Relaxed surfaces of Hf4Si5Se (Cmcm)

Miller indices refer to the conventional cell with roughly a = 3.7 Å, b = 50.6 Å, c = 3.7 Å. A slab's termination, or an adsorbate's site, needn't be the most stable one. Unless it was free, the lattice is the bulk crystal's, which may come from another functional.

A (010) slab (8 Hf, 2 Se and 10 Si atoms), relaxed in r2SCAN:
20
Lattice="3.6565 0 0 0 3.6649 0 0 0 38.4443" pbc="T T F"
Se 0 2.749 7.391
Hf 1.828 0.916 8.51
Si 0 0.916 10.603
Si 1.828 2.749 10.606
Hf 0 2.749 12.722
Si 1.828 0.916 13.514
Si 0 0.916 15.057
Hf 1.828 2.749 15.73
Hf 0 0.916 17.769
Si 1.828 2.749 18.454
Si 1.828 0.916 19.991
Hf 0 2.749 20.675
Hf 1.828 0.916 22.714
Si 0 2.749 23.387
Si 1.828 2.749 24.931
Hf 0 0.916 25.722
Si 1.828 0.916 27.838
Si 0 2.749 27.842
Hf 1.828 2.749 29.934
Se 0 0.916 31.053

A (171) slab (40 Hf, 10 Se and 50 Si atoms), relaxed in r2SCAN:
100
Lattice="5.177 0 0 -1.315 27.0386 0 0 0 26.3241" pbc="T T F"
Si 3.236 23.325 7.38
Si 0.576 1.407 7.709
Se 4.52 12.937 7.781
Hf 0.597 23.884 7.857
Hf 1.933 12.06 8.008
Si 1.885 21.454 8.015
Si 4.547 6.457 8.135
Hf 3.217 1.953 8.188
Si 0.633 9.627 8.183
Si 3.241 9.627 8.21
Hf -0.699 20.759 8.17
Si 0.626 26.532 8.254
Hf 3.218 25.881 8.411
Se 1.928 14.922 8.536
Si 0.597 18.277 8.496
Si 3.221 18.265 8.546
Si 3.19 4.597 8.642
Hf 1.953 7.189 8.659
Hf 0.6 3.928 8.806
Hf -0.662 15.812 9.063
Si 0.66 22.406 10.006
Hf 4.529 11.191 10.112
Hf 3.233 23.084 10.179
Si 3.195 0.438 10.311
Hf 1.921 19.879 10.443
Hf 0.627 1.128 10.511
Si 0.663 8.759 10.54
Si 3.22 8.764 10.546
Se 1.938 12.177 10.54
Si 1.972 5.492 10.668
Si -0.668 20.556 10.751
Hf 0.621 25.025 10.81
Si 0.618 17.439 10.907
Si 3.23 17.433 10.907
Hf 4.537 6.307 10.977
Se -0.654 14.043 11.058
Si 3.22 25.639 11.056
Hf 3.244 3.063 11.176
Si 0.645 3.691 11.435
Hf 1.933 14.992 11.394
Hf 1.941 10.298 12.53
Si 3.219 21.611 12.464
Hf 0.63 22.232 12.67
Se 4.529 11.261 12.818
Si -0.659 26.683 12.8
Hf -0.649 18.988 12.909
Hf 3.251 0.261 13.011
Si 0.642 7.872 12.969
Si 3.248 7.866 12.961
Si 4.53 4.722 13.169
Si 1.939 19.714 13.156
Hf 3.218 24.176 13.313
Hf 1.94 5.449 13.415
Si 0.65 16.564 13.355
Si 3.22 16.571 13.364
Se 1.939 13.176 13.506
Si 0.635 24.792 13.524
Hf 0.661 2.205 13.654
Hf -0.649 14.138 13.794
Si 3.25 2.825 13.86
Hf 4.536 9.445 14.93
Si 0.647 20.745 14.889
Hf 3.224 21.373 15.148
Se 1.945 10.393 15.266
Hf 1.932 18.13 15.348
Si 1.934 25.836 15.268
Si 0.673 6.997 15.417
Si 3.238 7.004 15.417
Hf -0.644 26.45 15.514
Si 1.96 3.88 15.574
Si -0.681 18.944 15.656
Se 4.531 12.259 15.784
Si 0.628 15.677 15.784
Si 3.248 15.672 15.778
Hf 0.664 23.309 15.814
Hf 4.547 4.558 15.881
Si 3.273 23.998 16.013
Hf 3.235 1.352 16.145
Hf 1.94 13.245 16.212
Si 0.632 2.031 16.319
Hf 1.953 8.625 17.261
Hf 0.691 20.508 17.519
Hf -0.662 17.248 17.665
Si 3.279 19.84 17.683
Si 0.694 6.16 17.828
Si 3.247 6.171 17.778
Se 4.54 9.515 17.788
Hf 1.935 25.595 17.913
Si 0.658 14.809 18.142
Si 3.227 14.81 18.114
Hf 3.251 22.484 18.136
Si -0.65 24.943 18.07
Hf 1.99 3.677 18.154
Si 1.922 17.979 18.189
Si 4.583 2.983 18.309
Hf 4.536 12.377 18.316
Hf 0.694 0.552 18.467
Se 1.948 11.5 18.543
Si 0.715 23.03 18.615
Si 3.232 1.112 18.944

A (111) slab (32 Hf, 8 Se and 40 Si atoms), relaxed in r2SCAN:
80
Lattice="5.177 0 0 1.2913 25.5084 0 0 0 24.922" pbc="T T F"
Si 5.834 21.314 7.639
Si 3.15 24.67 7.724
Si 3.191 17.035 7.772
Si 5.769 17.052 7.776
Hf 3.199 21.997 7.929
Si 1.974 5.668 8.026
Hf 5.802 23.972 7.983
Hf 4.548 6.47 8.401
Se 4.525 11.681 8.35
Se 1.932 13.795 8.518
Si 4.47 19.609 8.667
Hf 1.938 10.897 8.792
Hf 4.514 14.814 8.804
Si 3.24 0.759 8.907
Si 0.611 4.023 9.041
Hf 1.893 19.079 9.024
Hf 0.65 1.283 9.263
Hf 3.207 3.466 9.355
Si 0.641 8.607 9.591
Si 3.247 8.604 9.6
Si 3.245 16.839 10.201
Si 5.805 16.836 10.212
Si 3.282 21.201 10.41
Hf 5.843 21.914 10.409
Hf 3.198 23.949 10.465
Si 5.77 24.638 10.513
Si 4.572 5.485 10.761
Hf 1.953 6.346 10.771
Hf 4.534 10.641 11.069
Se 1.946 11.66 11.203
Se 4.532 13.622 11.215
Hf 1.944 14.636 11.248
Hf 4.538 18.893 11.536
Si 1.938 19.661 11.621
Si 0.651 0.599 11.829
Hf 3.231 1.257 11.796
Hf 0.67 3.302 11.869
Si 3.235 3.954 11.951
Si 0.664 8.416 12.151
Si 3.239 8.427 12.152
Si 3.233 16.698 12.771
Si 5.836 16.687 12.77
Si 5.84 21.16 12.971
Hf 3.227 21.812 13.053
Hf 5.844 23.857 13.126
Si 3.247 24.515 13.093
Si 1.959 5.454 13.301
Hf 4.537 6.221 13.386
Hf 1.954 10.478 13.674
Se 4.542 11.493 13.707
Se 1.952 13.455 13.719
Hf 4.541 14.473 13.853
Hf 1.944 18.768 14.151
Si 4.502 19.63 14.161
Si 3.304 0.476 14.409
Hf 0.699 1.165 14.457
Hf 3.232 3.201 14.513
Si 0.616 3.914 14.512
Si 0.653 8.276 14.721
Si 3.27 8.279 14.71
Si 3.257 16.508 15.331
Si 5.828 16.51 15.322
Hf 5.868 21.648 15.567
Hf 3.248 23.832 15.659
Hf 2.005 6.035 15.898
Si 3.287 21.091 15.881
Si 5.834 24.355 16.015
Hf 4.56 10.3 16.118
Hf 1.96 14.218 16.13
Si 4.604 5.505 16.255
Se 1.966 11.319 16.404
Hf 4.527 18.645 16.521
Se 4.55 13.433 16.572
Hf 3.273 1.143 16.939
Si 1.923 19.446 16.896
Hf 0.698 3.118 16.993
Si 0.707 8.08 17.15
Si 3.306 8.062 17.146
Si 0.748 0.444 17.198
Si 3.241 3.8 17.283

A (151) slab (40 Hf, 10 Se and 50 Si atoms), relaxed in r2SCAN with the first 38 atoms held:
100
Lattice="5.177 0 0 1.2794 26.2847 0 0 0 27.2646" pbc="T T F"
Se 4.517 12.795 11.491
Si 3.219 18.103 11.504
Si 5.808 18.097 11.503
Si 0.637 9.462 11.98
Si 3.225 9.456 11.978
Se 1.928 14.764 11.991
Hf 4.517 15.736 12.238
Si 4.522 6.322 12.518
Si 0.643 1.221 12.557
Si 5.808 22.412 12.599
Hf 3.231 1.886 12.726
Hf 1.934 7.097 12.715
Hf 3.219 23.058 12.763
Hf 0.643 3.864 13.229
Hf 1.928 19.824 13.277
Hf 5.808 25.036 13.265
Si 3.231 4.51 13.393
Si 3.219 25.701 13.434
Si 4.517 20.6 13.474
Hf 4.522 11.186 13.753
Se 1.934 12.158 14
Si 3.225 17.46 14.011
Si 5.814 17.466 14.013
Si 0.643 8.819 14.487
Si 3.231 8.825 14.489
Se 4.522 14.127 14.5
Hf 1.934 15.098 14.747
Si 1.94 5.685 15.026
Si 3.237 0.583 15.066
Si 3.225 21.774 15.107
Hf 0.649 1.249 15.235
Hf 4.528 6.46 15.223
Hf 5.814 22.421 15.272
Hf 3.237 3.226 15.737
Hf 4.522 19.187 15.786
Hf 3.225 24.398 15.774
Si 0.649 3.873 15.902
Si 5.814 25.064 15.943
Si 0.568 2.537 7.347
Si 4.548 7.595 7.372
Si 5.824 23.693 7.416
Hf 3.207 3.121 7.777
Hf 3.185 24.292 7.849
Hf 1.941 8.273 7.883
Si 1.931 0.678 8.031
Si 3.186 5.777 8.027
Si 4.473 21.88 8.217
Hf 4.521 0.044 8.253
Hf 0.601 5.133 8.252
Hf 1.888 21.173 8.425
Se 1.928 13.371 8.759
Hf 4.517 12.496 9.007
Si 3.179 18.713 9.005
Si 5.813 18.705 9.055
Se 4.515 15.395 9.362
Si 0.643 10.115 9.454
Si 3.212 10.119 9.454
Hf 1.926 16.317 9.81
Si 3.183 1.802 10.02
Si 1.961 6.854 10.004
Si 3.246 22.996 10.105
Hf 0.617 2.505 10.16
Hf 4.523 7.694 10.206
Hf 5.82 23.694 10.222
Hf 3.237 4.487 10.682
Hf 3.206 25.68 10.705
Hf 4.508 20.499 10.764
Si 4.523 0.036 10.907
Si 0.631 5.122 10.891
Si 1.921 21.21 11.002
Hf 1.928 11.833 11.275
Si 1.907 20.036 16.021
Hf 1.943 10.576 16.28
Se 4.532 11.538 16.516
Si 3.219 16.823 16.526
Si 5.832 16.818 16.52
Se 1.941 13.425 16.876
Si 0.654 8.192 16.967
Si 3.251 8.192 16.953
Hf 4.527 14.448 17.195
Hf 3.246 0.567 17.715
Hf 1.995 5.755 17.686
Hf 3.271 21.765 17.74
Si 4.593 5.064 17.866
Si 5.859 21.122 17.949
Si 1.938 26.221 17.899
Hf 0.68 2.605 18.144
Hf 1.924 18.573 18.217
Hf 5.835 23.783 18.195
Si 3.234 3.197 18.549
Si 4.505 19.329 18.647
Si 3.3 24.366 18.603
Hf 4.544 9.947 18.678
Si 5.811 16.2 18.934
Si 3.249 16.202 18.96
Se 1.951 10.897 19.124
Si 0.691 7.546 19.305
Si 3.277 7.556 19.298
Hf 1.947 13.803 19.383
Se 4.537 12.944 19.685

A (151) slab (40 Hf, 10 Se and 50 Si atoms), relaxed in r2SCAN with the first 34 atoms held:
100
Lattice="5.177 0 0 1.2794 26.2847 0 0 0 27.8039" pbc="T T F"
Hf 4.522 11.186 11.784
Se 1.934 12.158 12.031
Si 3.225 17.46 12.042
Si 5.814 17.466 12.044
Si 0.643 8.819 12.518
Si 3.231 8.825 12.519
Se 4.522 14.127 12.531
Hf 1.934 15.098 12.777
Si 3.237 0.583 13.096
Si 1.94 5.685 13.057
Si 3.225 21.774 13.138
Hf 0.649 1.249 13.266
Hf 4.528 6.46 13.254
Hf 5.814 22.421 13.302
Hf 3.237 3.226 13.768
Hf 4.522 19.187 13.816
Hf 3.225 24.398 13.804
Si 0.649 3.873 13.932
Si 1.934 19.962 14.013
Si 5.814 25.064 13.974
Hf 1.94 10.549 14.293
Se 4.528 11.521 14.539
Si 3.231 16.829 14.552
Si 5.82 16.823 14.551
Si 0.649 8.188 15.028
Si 3.237 8.181 15.026
Se 1.94 13.489 15.039
Hf 4.528 14.461 15.286
Si 4.534 5.048 15.566
Si 5.82 21.137 15.647
Si 1.934 26.231 15.605
Hf 3.243 0.612 15.774
Hf 1.946 5.823 15.763
Hf 3.231 21.784 15.811
Si 0.601 10.016 7.722
Si 3.224 9.972 7.702
Si 3.162 1.917 7.892
Si 1.948 7.023 7.853
Si 3.239 23.064 7.955
Hf 0.623 2.506 8.323
Hf 4.53 7.674 8.339
Hf 5.777 23.666 8.389
Si 4.525 0.055 8.58
Si 0.612 5.174 8.601
Hf 3.2 4.523 8.784
Si 1.888 21.25 8.754
Hf 3.219 25.704 8.793
Hf 4.479 20.542 8.964
Hf 1.936 11.809 9.384
Se 4.526 12.827 9.413
Si 5.776 18.081 9.545
Si 3.227 18.07 9.597
Se 1.936 14.762 9.913
Si 0.648 9.424 10.065
Si 3.228 9.426 10.066
Hf 4.522 15.665 10.359
Si 4.55 6.221 10.525
Si 0.598 1.169 10.559
Si 5.838 22.363 10.644
Hf 3.207 1.875 10.708
Hf 1.938 7.048 10.732
Hf 3.235 23.06 10.761
Hf 0.643 3.851 11.227
Hf 5.798 25.044 11.245
Hf 1.925 19.867 11.307
Si 3.223 4.494 11.425
Si 3.218 25.683 11.446
Si 4.515 20.574 11.541
Hf 0.624 2.579 16.305
Si 3.194 3.285 16.428
Hf 1.931 18.587 16.358
Hf 5.848 23.766 16.358
Si 3.281 24.474 16.499
Si 4.497 19.408 16.567
Hf 4.531 9.92 16.764
Se 1.942 10.956 16.985
Si 3.244 16.197 17.063
Si 5.812 16.202 17.069
Se 4.53 12.788 17.429
Si 3.253 7.54 17.628
Si 0.643 7.551 17.592
Hf 1.94 13.841 17.732
Hf 4.563 5.092 18.15
Si 1.973 4.385 18.341
Hf 5.864 21.141 18.285
Hf 1.935 26.228 18.262
Si 3.274 20.494 18.495
Si 4.528 25.591 18.459
Hf 3.26 1.968 18.669
Hf 3.252 23.153 18.738
Hf 4.515 17.947 18.763
Hf 1.949 9.496 19.035
Si 0.617 2.567 19.11
Si 1.921 18.702 19.205
Si 5.892 23.736 19.17
Si 3.224 15.568 19.488
Si 5.841 15.572 19.515
Se 4.536 10.153 19.678
Hf 4.534 13.193 19.919
Se 1.947 12.3 20.202

A (131) slab (32 Hf, 8 Se and 40 Si atoms), relaxed in r2SCAN:
80
Lattice="5.177 0 0 -1.3031 25.7698 0 0 0 24.7973" pbc="T T F"
Si 1.958 6.49 7.354
Si 3.153 1.466 7.832
Hf 4.527 7.218 7.809
Si 0.591 17.814 8.14
Si 3.18 17.781 8.121
Hf 0.614 2.075 8.218
Si 0.595 4.754 8.202
Se 4.511 12.385 8.232
Si 0.653 22.158 8.417
Hf 3.188 4.142 8.466
Hf 1.922 11.566 8.603
Se 1.922 14.477 8.581
Si 3.206 25.451 8.725
Hf 3.207 22.768 8.789
Hf -0.67 15.48 8.955
Hf 0.623 24.85 8.993
Si 0.624 9.215 9.205
Si 3.224 9.21 9.208
Si -0.691 20.34 9.267
Hf 1.906 19.735 9.549
Si 4.541 6.006 10.069
Hf 1.929 6.856 10.169
Si 0.632 17.37 10.537
Si 3.236 17.376 10.521
Si 0.599 0.995 10.589
Hf 3.208 1.68 10.637
Hf 4.517 11.103 10.85
Hf 0.648 3.712 10.955
Si 3.213 4.349 11.102
Se 1.931 12.104 11.072
Se -0.655 14.066 11.247
Si 3.287 21.71 11.16
Hf 0.668 22.418 11.211
Hf 1.936 15.075 11.369
Hf 3.21 24.441 11.513
Si 0.633 25.087 11.649
Si 0.644 8.784 11.729
Si 3.22 8.794 11.731
Hf -0.637 19.296 12.046
Si 1.937 20.056 12.199
Si 1.937 5.713 12.598
Hf 4.511 6.474 12.751
Si 3.241 0.683 13.148
Si 0.654 16.975 13.067
Si 3.23 16.986 13.068
Hf 0.664 1.329 13.284
Hf 1.938 10.695 13.428
Hf 3.206 3.352 13.586
Si 0.587 4.06 13.637
Se 4.529 11.704 13.55
Se 1.943 13.665 13.725
Si 0.661 21.42 13.695
Hf 3.226 22.058 13.842
Hf -0.643 14.667 13.947
Hf 0.666 24.089 14.16
Si 3.275 24.774 14.208
Si 0.638 8.394 14.277
Si 3.242 8.4 14.26
Hf 1.945 18.914 14.628
Si -0.667 19.763 14.728
Hf 1.968 6.035 15.248
Si 4.565 5.43 15.53
Si 0.65 16.56 15.59
Si 3.249 16.555 15.592
Hf 3.251 0.919 15.805
Hf 4.543 10.29 15.843
Hf 0.667 3.002 16.008
Si 0.668 0.319 16.072
Se 1.952 11.292 16.216
Hf 1.951 14.204 16.194
Hf 0.686 21.628 16.332
Si 3.221 3.612 16.38
Se -0.637 13.385 16.565
Si 3.279 21.016 16.595
Hf 3.26 23.695 16.579
Si 0.694 7.989 16.677
Si 3.283 7.956 16.657
Hf -0.653 18.552 16.989
Si 0.721 24.304 16.966
Si 1.916 19.28 17.443

A (111) slab (32 Hf, 8 Se and 40 Si atoms), relaxed in r2SCAN:
80
Lattice="5.177 0 0 1.2913 25.5084 0 0 0 25.76" pbc="T T F"
Si 0.64 8.684 7.741
Si 3.251 8.663 7.74
Si 5.87 21.344 8.023
Si 3.168 24.72 8.134
Hf 3.213 22.054 8.33
Si 1.965 5.714 8.438
Hf 5.824 24.006 8.391
Hf 4.552 6.506 8.756
Se 4.544 11.799 8.831
Se 1.947 13.886 8.89
Hf 1.958 10.763 9.01
Si 4.477 19.77 9.172
Si 3.256 0.787 9.334
Hf 4.529 14.621 9.41
Si 0.622 4.062 9.498
Hf 1.9 19.125 9.484
Hf 0.665 1.317 9.706
Hf 3.213 3.496 9.791
Si 0.662 8.56 10.16
Si 3.254 8.563 10.166
Si 3.217 16.822 10.443
Si 5.826 16.819 10.475
Si 3.262 21.229 10.828
Hf 5.839 21.921 10.8
Hf 3.211 23.97 10.861
Si 5.783 24.658 10.927
Si 4.571 5.497 11.19
Hf 1.959 6.346 11.231
Hf 4.546 10.642 11.452
Se 1.954 11.642 11.54
Se 4.534 13.591 11.723
Hf 1.943 14.628 11.698
Hf 4.532 18.898 11.906
Si 1.939 19.651 12.026
Hf 3.237 1.26 12.227
Si 0.654 0.605 12.259
Hf 0.658 3.301 12.308
Si 3.236 3.965 12.386
Si 0.665 8.408 12.721
Si 3.256 8.425 12.724
Si 3.232 16.706 13.039
Si 5.819 16.689 13.036
Si 5.838 21.149 13.374
Hf 3.239 21.814 13.452
Hf 5.838 23.854 13.533
Si 3.244 24.51 13.501
Si 1.958 5.464 13.734
Hf 4.543 6.217 13.854
Se 4.541 11.523 14.037
Hf 1.955 10.487 14.062
Se 1.944 13.473 14.22
Hf 4.529 14.473 14.308
Hf 1.939 18.768 14.529
Si 4.504 19.617 14.57
Si 3.292 0.457 14.833
Hf 0.686 1.144 14.899
Si 0.636 3.885 14.932
Hf 3.236 3.193 14.96
Si 0.68 8.293 15.317
Si 3.249 8.296 15.285
Si 3.236 16.554 15.6
Si 5.821 16.552 15.594
Hf 5.861 21.619 15.969
Hf 3.233 23.798 16.054
Hf 1.998 5.99 16.276
Hf 4.545 10.493 16.35
Si 3.275 21.052 16.262
Si 5.819 24.327 16.426
Si 4.597 5.344 16.588
Hf 1.94 14.351 16.75
Se 1.95 11.228 16.87
Se 4.531 13.316 16.929
Hf 4.523 18.608 17.004
Si 1.932 19.401 17.322
Hf 3.25 1.108 17.369
Hf 0.685 3.061 17.43
Si 0.729 0.394 17.626
Si 3.205 3.771 17.737
Si 3.257 16.43 18.019
Si 5.824 16.452 18.02

A (151) slab (40 Hf, 10 Se and 50 Si atoms), relaxed in r2SCAN:
100
Lattice="5.177 0 0 1.2794 26.2847 0 0 0 27.07" pbc="T T F"
Se 4.52 15.838 7.386
Si 0.645 9.898 7.767
Si 3.23 9.913 7.765
Si 3.164 1.944 7.89
Si 1.944 7.092 7.898
Si 3.25 23.111 7.943
Hf 1.927 16.433 8.043
Hf 0.623 2.534 8.325
Hf 4.518 7.647 8.401
Hf 5.784 23.708 8.377
Si 4.525 0.085 8.573
Si 0.615 5.193 8.626
Si 1.893 21.301 8.716
Hf 3.204 4.54 8.798
Hf 3.218 25.734 8.78
Hf 4.481 20.622 8.921
Hf 1.943 11.679 9.404
Se 4.534 12.693 9.434
Si 3.237 18.202 9.526
Si 5.794 18.216 9.495
Se 1.935 14.684 9.901
Si 0.643 9.379 10.153
Si 3.233 9.379 10.155
Hf 4.522 15.749 10.238
Si 0.596 1.175 10.551
Si 4.547 6.205 10.571
Si 5.846 22.402 10.635
Hf 3.205 1.874 10.705
Hf 1.936 7.023 10.787
Hf 3.239 23.087 10.755
Hf 0.638 3.84 11.228
Hf 5.799 25.064 11.239
Hf 1.923 19.91 11.3
Si 3.218 4.476 11.44
Si 3.221 25.697 11.438
Si 4.511 20.642 11.523
Hf 4.527 11.2 11.832
Si 3.222 17.496 11.985
Si 5.815 17.503 11.983
Se 1.939 12.151 12.069
Se 4.527 14.115 12.477
Si 0.65 8.772 12.613
Si 3.225 8.782 12.62
Hf 1.931 15.102 12.723
Si 3.235 0.585 13.1
Si 1.933 5.65 13.081
Si 3.227 21.82 13.155
Hf 0.65 1.216 13.263
Hf 4.519 6.404 13.279
Hf 5.811 22.456 13.302
Hf 3.24 3.191 13.768
Hf 4.532 19.243 13.791
Hf 3.223 24.431 13.807
Si 0.647 3.827 13.915
Si 1.941 19.998 13.989
Si 5.816 25.062 13.97
Hf 1.943 10.546 14.347
Si 3.223 16.876 14.457
Si 5.826 16.866 14.45
Se 4.524 11.533 14.593
Se 1.935 13.496 15.001
Si 3.236 8.144 15.087
Si 0.652 8.152 15.086
Hf 4.524 14.447 15.238
Si 4.54 5.006 15.548
Si 5.833 21.172 15.63
Si 1.933 26.235 15.632
Hf 3.252 0.583 15.831
Hf 1.951 5.737 15.77
Hf 3.236 21.808 15.842
Hf 0.635 2.56 16.315
Hf 1.938 18.624 16.283
Si 3.205 3.245 16.435
Hf 5.846 23.773 16.365
Si 4.504 19.442 16.499
Si 3.278 24.472 16.519
Hf 4.529 9.898 16.832
Si 3.231 16.268 16.917
Si 5.818 16.268 16.915
Se 1.939 10.964 17.169
Si 0.637 7.445 17.544
Si 3.257 7.431 17.575
Se 4.517 12.954 17.636
Hf 1.93 13.968 17.666
Hf 4.57 5.026 18.149
Hf 5.847 21.107 18.272
Hf 1.935 26.198 18.29
Si 1.981 4.346 18.354
Si 3.259 20.455 18.444
Si 4.526 25.563 18.497
Hf 3.267 1.94 18.694
Hf 4.533 18.001 18.669
Hf 3.251 23.114 18.745
Hf 1.947 9.214 19.027
Si 0.624 2.536 19.127
Si 1.93 18.556 19.172
Si 5.887 23.704 19.18
Si 3.229 15.749 19.303
Si 5.821 15.734 19.305
Se 4.531 9.81 19.684

A (130) slab (24 Hf, 6 Se and 30 Si atoms), relaxed in r2SCAN with the first 24 atoms held:
60
Lattice="3.6649 0 0 0 26.0593 0 0 0 26.9491" pbc="T T F"
Hf 0.916 18.934 11.519
Hf 2.749 3.03 11.835
Se 2.749 11.46 11.78
Si 2.749 21.222 12.012
Si 0.916 5.189 12.3
Hf 2.749 14.425 12.418
Hf 2.749 23.869 12.581
Si 2.749 8.028 12.911
Si 0.916 16.492 12.863
Hf 0.916 0.651 13.193
Hf 0.916 10.095 13.356
Si 2.749 19.331 13.475
Si 0.916 3.298 13.763
Hf 0.916 21.49 13.939
Se 0.916 13.061 13.995
Hf 2.749 5.586 14.255
Si 0.916 24.156 14.513
Si 2.749 16.101 14.649
Si 0.916 7.649 14.7
Si 2.749 25.654 14.836
Hf 0.916 18.165 15.094
Hf 2.749 2.261 15.41
Se 2.749 10.69 15.354
Si 2.749 20.453 15.586
Si 2.749 17.456 7.615
Hf 0.916 19.611 8.081
Se 2.749 12.31 8.151
Si 2.749 21.797 8.236
Hf 2.749 15.07 9.018
Hf 2.749 24.688 9.065
Si 0.916 17.178 9.259
Si 2.749 8.743 9.407
Hf 0.916 1.315 9.636
Hf 0.916 11.006 9.749
Si 2.749 20.112 9.903
Si 0.916 4.216 10.118
Hf 0.916 22.247 10.285
Se 0.916 13.781 10.501
Hf 2.749 6.348 10.71
Si 0.916 24.899 10.928
Si 0.916 8.461 11.035
Si 2.749 16.849 11.123
Si 2.749 0.372 11.26
Si 0.916 4.464 15.901
Hf 2.749 13.51 16.027
Hf 2.749 23.127 16.21
Si 0.916 15.713 16.285
Si 2.749 7.29 16.587
Hf 0.916 9.401 16.799
Hf 0.916 25.901 16.797
Si 2.749 18.745 17.177
Si 0.916 2.536 17.314
Hf 0.916 20.741 17.416
Se 0.916 12.245 17.636
Hf 2.749 4.797 17.874
Si 0.916 7.095 18.232
Si 0.916 23.334 18.304
Si 2.749 24.837 18.62
Hf 2.749 1.497 18.873
Si 0.916 3.38 19.492

A (110) slab (24 Hf, 6 Se and 30 Si atoms), relaxed in r2SCAN with the first 22 atoms held:
60
Lattice="3.6649 0 0 0 25.5411 0 0 0 25.7188" pbc="T T F"
Se 0.916 13.587 10.925
Si 2.749 16.69 11.147
Hf 0.916 18.795 11.298
Si 2.749 21.13 11.466
Hf 2.749 23.83 11.66
Hf 0.916 1.188 11.868
Si 0.916 3.888 12.061
Hf 2.749 6.223 12.229
Si 0.916 8.328 12.38
Se 2.749 11.43 12.603
Hf 2.749 14.456 12.82
Si 0.916 16.565 12.971
Si 2.749 19.462 13.179
Hf 0.916 21.664 13.337
Si 0.916 24.384 13.532
Si 2.749 0.372 13.642
Hf 2.749 3.092 13.837
Si 0.916 5.294 13.995
Si 2.749 8.191 14.203
Hf 0.916 10.3 14.354
Se 0.916 13.326 14.572
Si 2.749 16.428 14.794
Si 2.749 16.84 7.603
Si 2.749 21.197 7.649
Hf 0.916 19.02 7.783
Hf 2.749 24.146 8.065
Hf 0.916 1.364 8.263
Si 0.916 4.318 8.282
Hf 2.749 6.434 8.696
Si 0.916 8.516 8.831
Se 2.749 11.845 8.819
Hf 2.749 14.653 9.306
Si 0.916 16.771 9.271
Si 2.749 19.746 9.529
Hf 0.916 21.91 9.62
Si 0.916 24.626 9.88
Si 2.749 0.635 9.994
Hf 2.749 3.354 10.134
Si 0.916 5.516 10.345
Si 2.749 8.493 10.48
Hf 0.916 10.71 10.555
Hf 0.916 18.589 15.047
Si 2.749 20.896 15.1
Hf 2.749 23.62 15.357
Hf 0.916 0.884 15.554
Si 0.916 3.618 15.695
Hf 2.749 5.92 15.998
Si 0.916 8.105 16.092
Se 2.749 11.276 16.113
Hf 2.749 14.091 16.491
Si 0.916 16.28 16.473
Hf 0.916 21.446 16.885
Si 2.749 19.463 16.96
Hf 2.749 2.818 17.383
Si 0.916 24.118 17.406
Si 2.749 0.099 17.515
Hf 0.916 10.24 17.685
Si 0.916 4.765 17.751
Si 2.749 8.162 17.778
Se 0.916 13.018 18.273
